Relaxed surfaces of CuY2Sb4 (C2/m)

Miller indices refer to the conventional cell with roughly a = 6.0 Å, b = 6.0 Å, c = 19.3 Å, beta = 91.5°. A slab's termination, or an adsorbate's site, needn't be the most stable one. Unless it was free, the lattice is the bulk crystal's, which may come from another functional.

A (001) slab (2 Cu, 8 Sb and 4 Y atoms), relaxed in r2SCAN+rVV10 with the first 6 atoms held:
14
Lattice="4.2777 0 0 -0.0439 4.2775 0 0 0 31.6868" pbc="T T F"
Sb 3.21 1.069 14.143
Sb 1.036 3.221 14.143
Y 3.176 3.208 16.606
Sb 1.059 1.07 17.534
Cu 3.198 1.069 19.09
Cu 1.036 3.209 19.09
Y 3.205 3.239 8.036
Sb 1.088 1.099 8.051
Sb 3.19 3.223 10.984
Y 1.075 1.086 11.491
Sb 3.176 3.209 20.634
Y 1.059 1.07 21.51
Sb 3.237 1.009 24.045
Sb 0.975 3.248 24.045

A (001) slab (2 Cu, 8 Sb and 4 Y atoms), relaxed in r2SCAN+rVV10:
14
Lattice="4.2777 0 0 -0.0439 4.2775 0 0 0 31.9069" pbc="T T F"
Sb 3.176 3.209 7.754
Y 1.06 1.071 8.542
Sb 3.199 1.07 11.031
Sb 1.038 3.209 11.031
Y 3.177 3.21 13.482
Sb 1.061 1.072 14.396
Cu 3.201 1.066 15.953
Cu 1.033 3.212 15.953
Sb 3.173 3.205 17.511
Y 1.057 1.067 18.425
Sb 3.196 1.068 20.876
Sb 1.035 3.207 20.876
Y 3.174 3.207 23.365
Sb 1.057 1.068 24.153

A (11-7) slab (10 Cu, 40 Sb and 20 Y atoms), relaxed in r2SCAN+rVV10 with the first 26 atoms held:
70
Lattice="4.2777 0 0 -1.3643 34.4956 0 0 0 26.8815" pbc="T T F"
Y 3 15.649 11.529
Sb 3.148 5.354 11.753
Cu 0.816 20.589 11.791
Sb 0.839 17.947 11.923
Y 1.015 7.645 12.211
Sb 0.716 30.456 12.331
Sb 3.034 12.51 12.421
Y 4.1 0.826 12.541
Sb 2.911 25.02 12.828
Sb 1.967 3.116 12.998
Cu 2.935 22.378 12.96
Y 0.751 27.317 13.222
Sb 2.847 32.235 13.494
Sb 0.86 14.311 13.598
Y 2.956 19.229 13.869
Sb 3.104 8.935 14.094
Cu 0.772 24.169 14.131
Sb 0.795 21.527 14.264
Y 0.971 11.225 14.551
Sb 0.673 34.036 14.671
Sb 2.99 16.091 14.761
Y 4.056 4.406 14.881
Sb 2.867 28.6 15.168
Sb 1.924 6.697 15.338
Cu 2.891 25.958 15.301
Y 0.707 30.898 15.562
Sb 0.762 23.153 7.652
Sb 2.993 5.15 7.772
Sb 2.968 18.1 7.923
Sb 0.727 30.412 8.099
Y 2.872 28.306 8.161
Sb 2.899 24.948 8.42
Cu 2.995 15.679 8.604
Sb 0.847 6.8 8.841
Y 0.819 20.174 8.8
Sb 4.164 1.005 9.258
Sb 0.86 14.455 9.26
Cu 0.836 17.186 9.328
Y 3 12.305 9.43
Sb 3.007 9.064 9.734
Sb 0.743 26.78 9.988
Y 2.853 31.532 10.043
Y 0.968 3.98 10.094
Cu 2.977 18.725 10.527
Sb 2.949 21.472 10.517
Sb 0.678 34.004 10.566
Y 0.786 23.762 10.824
Sb 0.866 10.607 11.125
Sb 2.881 28.546 11.199
Sb 0.83 17.88 15.827
Sb -0.054 1.433 15.873
Y 2.919 22.72 16.168
Cu 0.73 27.673 16.397
Sb 2.989 12.451 16.489
Sb 0.754 24.971 16.738
Y 0.847 14.777 16.927
Y -0.215 8.161 16.956
Sb 2.958 19.79 17.164
Sb 2.118 3.306 17.42
Y 0.716 34.455 17.638
Sb 1.769 10.287 17.769
Cu 2.868 29.641 17.758
Sb 2.854 32.292 17.796
Sb -0.013 5.168 18.068
Y 2.878 26.667 18.127
Sb 0.811 21.373 18.445
Cu 0.717 31.099 18.46
Sb 2.97 15.991 18.868
Y 0.83 18.06 18.855
Sb 0.734 28.627 18.993
